Relaxed structures: Pnma NiGe(101) on I4/mcm TlInSe2(100)

2 cells of NiGe(101) on 1 of TlInSe2(100), with [010] along [001]; the film is strained by +2.8% and +0.2% in the plane and −0.4% along its normal. The learned potential PET-MAD placed the film on the substrate, for up to three pairs of terminations. DFT then relaxed up to 6 Å on each side of the interface, with the rest of the substrate held and the rest of the film rigid, and the same atoms of each slab alone.

The interface (24 Ge, 12 In, 24 Ni, 24 Se and 12 Tl atoms), relaxed in r2SCAN+rVV10:
96
Lattice="6.8662 0 0 0 8.0701 0 0 0 48" pbc="T T F"
Se 6.859 1.442 6.622
Se 3.423 6.632 6.62
In 1.712 0.009 7.92
In 5.144 8.065 7.916
Tl 5.144 4.011 8.105
Tl 1.711 4.059 8.107
Se 3.433 1.412 9.359
Se 6.864 6.66 9.358
Se 0 2.636 10.628
Se 3.433 5.432 10.628
Tl 1.716 0 12.021
Tl 5.15 0 12.021
In 1.716 4.035 12.021
In 5.15 4.035 12.021
Se 3.433 2.634 13.422
Se 0 5.436 13.422
Se 0 1.401 14.655
Se 3.433 6.669 14.655
In 1.716 0 16.056
In 5.15 0 16.056
Tl 1.716 4.035 16.056
Tl 5.15 4.035 16.056
Se 3.433 1.401 17.457
Se 0 6.669 17.457
Se 0 2.634 18.69
Se 3.433 5.436 18.69
Tl 1.716 0 20.091
Tl 5.15 0 20.091
In 1.716 4.035 20.091
In 5.15 4.035 20.091
Se 3.433 2.634 21.492
Se 0 5.436 21.492
Se 0 1.401 22.725
Se 3.433 6.669 22.725
In 1.716 0 24.126
In 5.15 0 24.126
Tl 1.716 4.035 24.126
Tl 5.15 4.035 24.126
Se 3.437 1.43 25.482
Se 6.862 6.639 25.487
Se 6.803 2.629 26.993
Se 3.678 5.187 27.034
Tl 1.687 8.066 27.833
Tl 4.997 7.98 28.07
In 1.722 4.07 28.261
In 5.239 3.838 28.863
Se 0.034 5.868 29.185
Se 3.034 2.204 29.635
Ni 4.814 2.664 31.207
Ge 4.975 0.286 31.339
Ge 1.498 0.26 31.413
Ni 1.572 2.631 31.379
Ni 6.667 6.65 31.377
Ni 3.231 6.726 31.45
Ge 1.544 5.024 31.904
Ge 4.876 5.046 31.874
Ge 6.599 2.945 32.738
Ge 3.228 2.997 32.947
Ge 6.62 7.693 33.5
Ge 3.21 7.752 33.545
Ni 1.463 1.335 33.627
Ni 4.922 1.352 33.602
Ni 6.62 5.323 33.598
Ni 3.221 5.371 33.699
Ni 6.629 3.012 35.098
Ni 1.474 7.08 35.094
Ni 4.922 7.077 35.102
Ni 3.201 2.996 35.215
Ge 1.47 4.71 35.205
Ge 4.932 4.708 35.228
Ge 1.471 1.425 35.914
Ge 4.928 1.415 35.906
Ge 3.199 7.355 36.726
Ge 6.632 7.355 36.726
Ge 3.197 4.058 37.428
Ge 6.63 4.058 37.428
Ni 3.197 1.703 37.52
Ni 6.63 1.703 37.52
Ni 1.481 5.762 37.454
Ni 4.915 5.762 37.454
Ni 1.481 3.515 39.002
Ni 4.914 3.515 39.002
Ni 3.197 7.53 39.009
Ni 6.63 7.53 39.009
Ge 1.481 1.12 39.138
Ge 4.914 1.12 39.138
Ge 1.482 5.894 39.768
Ge 4.915 5.894 39.768
Ge 3.199 3.817 40.818
Ge 6.632 3.817 40.818
Ni 1.479 2.132 41.207
Ni 4.912 2.132 41.207
Ni 3.199 6.177 41.24
Ni 6.632 6.177 41.24
Ge 3.195 0.462 41.361
Ge 6.628 0.462 41.361

The strained slab of Pnma NiGe(101) alone (24 Ge and 24 Ni atoms), relaxed in r2SCAN+rVV10:
48
Lattice="6.8662 0 0 0 8.0701 0 0 0 24" pbc="T T F"
Ge 1.482 0.362 6.968
Ge 4.916 0.362 6.968
Ni 1.483 2.705 7.089
Ni 4.916 2.705 7.089
Ni 3.199 6.77 7.111
Ni 6.632 6.77 7.111
Ge 1.482 5.082 7.549
Ge 4.916 5.082 7.549
Ge 3.199 3.024 8.547
Ge 6.632 3.024 8.547
Ge 3.199 7.773 9.2
Ge 6.633 7.773 9.2
Ni 1.483 1.367 9.323
Ni 4.916 1.367 9.323
Ni 3.199 5.404 9.327
Ni 6.632 5.404 9.327
Ni 1.483 7.121 10.793
Ni 4.916 7.121 10.793
Ni 3.199 3.052 10.858
Ni 6.632 3.052 10.858
Ge 1.482 4.757 10.903
Ge 4.916 4.757 10.903
Ge 1.482 1.471 11.604
Ge 4.915 1.471 11.604
Ge 3.2 7.405 12.412
Ge 6.633 7.405 12.412
Ge 3.199 4.107 13.115
Ge 6.632 4.107 13.115
Ni 1.483 5.811 13.14
Ni 4.916 5.811 13.14
Ni 3.198 1.752 13.207
Ni 6.631 1.752 13.207
Ni 1.482 3.565 14.688
Ni 4.915 3.565 14.688
Ni 3.199 7.579 14.695
Ni 6.632 7.579 14.695
Ge 1.482 1.17 14.824
Ge 4.915 1.17 14.824
Ge 1.483 5.943 15.455
Ge 4.916 5.943 15.455
Ge 3.2 3.866 16.504
Ge 6.634 3.866 16.504
Ni 1.48 2.181 16.894
Ni 4.913 2.181 16.894
Ni 3.201 6.226 16.927
Ni 6.634 6.226 16.927
Ge 3.197 0.512 17.047
Ge 6.63 0.512 17.047

The interface (24 Ge, 12 In, 24 Ni, 24 Se and 12 Tl atoms), relaxed in r2SCAN+rVV10:
96
Lattice="6.8662 0 0 0 8.0701 0 0 0 50.4" pbc="T T F"
Se 6.859 1.442 7.64
Se 3.423 6.632 7.639
In 1.712 0.009 8.938
In 5.144 8.065 8.934
Tl 5.144 4.011 9.123
Tl 1.711 4.059 9.125
Se 3.433 1.412 10.378
Se 6.864 6.66 10.376
Se 0 2.636 11.647
Se 3.433 5.432 11.646
Tl 1.716 0 13.039
Tl 5.15 0 13.039
In 1.716 4.035 13.039
In 5.15 4.035 13.039
Se 3.433 2.634 14.441
Se 0 5.436 14.441
Se 0 1.401 15.673
Se 3.433 6.669 15.673
In 1.716 0 17.075
In 5.15 0 17.075
Tl 1.716 4.035 17.075
Tl 5.15 4.035 17.075
Se 3.433 1.401 18.476
Se 0 6.669 18.476
Se 0 2.634 19.709
Se 3.433 5.436 19.709
Tl 1.716 0 21.11
Tl 5.15 0 21.11
In 1.716 4.035 21.11
In 5.15 4.035 21.11
Se 3.433 2.634 22.511
Se 0 5.436 22.511
Se 0 1.401 23.744
Se 3.433 6.669 23.744
In 1.716 0 25.145
In 5.15 0 25.145
Tl 1.716 4.035 25.145
Tl 5.15 4.035 25.145
Se 3.432 1.418 26.533
Se 0.001 6.629 26.49
Se 0.263 2.918 28.029
Se 3.127 5.303 27.971
Tl 5.517 0.32 28.78
In 5.045 3.964 29.018
Tl 1.955 8.002 29.27
In 1.711 4.148 30.084
Se 3.721 2.207 30.541
Se 5.6 5.966 30.688
Ge 3.505 6.982 31.939
Ge 0.659 7.032 32.031
Ge 0.418 3.379 32.56
Ni 2.011 5.179 32.685
Ni 3.797 1.172 32.818
Ge 3.852 3.637 32.756
Ni 5.704 5.097 32.832
Ni 0.49 1.109 32.937
Ge 5.546 0.469 34.239
Ni 5.573 2.824 34.222
Ni 2.137 2.866 34.221
Ni 0.434 6.84 34.34
Ni 3.882 6.835 34.262
Ge 2.192 0.495 34.384
Ge 2.146 5.245 35.012
Ge 5.587 5.263 35.075
Ge 0.426 3.114 35.856
Ge 3.874 3.105 35.871
Ge 0.436 7.894 36.527
Ge 3.874 7.877 36.507
Ni 2.159 1.517 36.621
Ni 5.585 1.498 36.61
Ni 0.45 5.53 36.659
Ni 3.859 5.522 36.654
Ni 2.154 7.266 38.116
Ni 5.587 7.266 38.116
Ni 0.438 3.207 38.18
Ni 3.871 3.207 38.18
Ge 2.154 4.9 38.241
Ge 5.587 4.9 38.241
Ge 2.151 1.612 38.924
Ge 5.585 1.612 38.924
Ge 0.436 7.548 39.758
Ge 3.869 7.548 39.758
Ge 0.436 4.24 40.448
Ge 3.869 4.24 40.448
Ni 2.152 5.955 40.426
Ni 5.585 5.955 40.426
Ni 0.434 1.857 40.572
Ni 3.868 1.857 40.572
Ni 2.153 3.558 41.859
Ni 5.586 3.558 41.859
Ni 0.437 7.53 42.042
Ni 3.87 7.53 42.042
Ge 2.152 1.183 42.158
Ge 5.585 1.183 42.158
Ge 2.147 5.832 42.751
Ge 5.58 5.832 42.751

The strained slab of Pnma NiGe(101) alone (24 Ge and 24 Ni atoms), relaxed in r2SCAN+rVV10:
48
Lattice="6.8662 0 0 0 8.0701 0 0 0 24" pbc="T T F"
Ge 6.76 6.988 6.597
Ge 2.521 7.382 6.845
Ge 0.487 3.287 7.157
Ge 3.834 3.745 7.308
Ni 5.88 5.021 7.433
Ni 0.614 1.01 7.498
Ni 1.89 5.173 7.452
Ni 3.67 1.281 7.642
Ni 5.521 2.829 8.83
Ge 5.55 0.493 8.863
Ni 2.131 2.902 8.909
Ni 3.784 6.911 8.934
Ni 0.455 6.877 8.973
Ge 2.106 0.559 9.205
Ge 5.562 5.322 9.643
Ge 2.146 5.246 9.699
Ge 0.369 3.147 10.498
Ge 3.871 3.132 10.52
Ge 0.398 7.909 11.198
Ge 3.873 7.911 11.184
Ni 5.572 1.536 11.274
Ni 2.125 1.578 11.319
Ni 0.407 5.548 11.296
Ni 3.869 5.551 11.295
Ni 0.42 3.243 12.841
Ni 3.853 3.243 12.841
Ni 2.136 7.301 12.778
Ni 5.569 7.301 12.778
Ge 2.136 4.935 12.902
Ge 5.569 4.935 12.902
Ge 2.134 1.648 13.585
Ge 5.567 1.648 13.585
Ge 0.418 7.583 14.42
Ge 3.851 7.583 14.42
Ge 0.418 4.275 15.109
Ge 3.851 4.275 15.109
Ni 2.134 5.99 15.087
Ni 5.567 5.99 15.087
Ni 0.416 1.892 15.233
Ni 3.85 1.892 15.233
Ni 2.135 3.593 16.52
Ni 5.568 3.593 16.52
Ni 0.419 7.566 16.703
Ni 3.852 7.566 16.703
Ge 2.134 1.218 16.82
Ge 5.567 1.218 16.82
Ge 2.129 5.867 17.412
Ge 5.562 5.867 17.412
